Relaxed crystal structures

Zr6CN (P-31c), relaxed in r2SCAN:
{"group": "P-31c", "cell": {"a": 5.715, "c": 10.59}, "sites": [["Zr", "12i", 0.0152, 0.3325, 0.1236], ["C", "2c", "1/3", "2/3", 0.25], ["N", "2b", 0, 0, 0]]}

Zr6CN (P-31c), relaxed in LDA:
{"group": "P-31c", "cell": {"a": 5.606, "c": 10.404}, "sites": [["Zr", "12i", 0.0132, 0.3323, 0.1234], ["C", "2c", "1/3", "2/3", 0.25], ["N", "2b", 0, 0, 0]]}
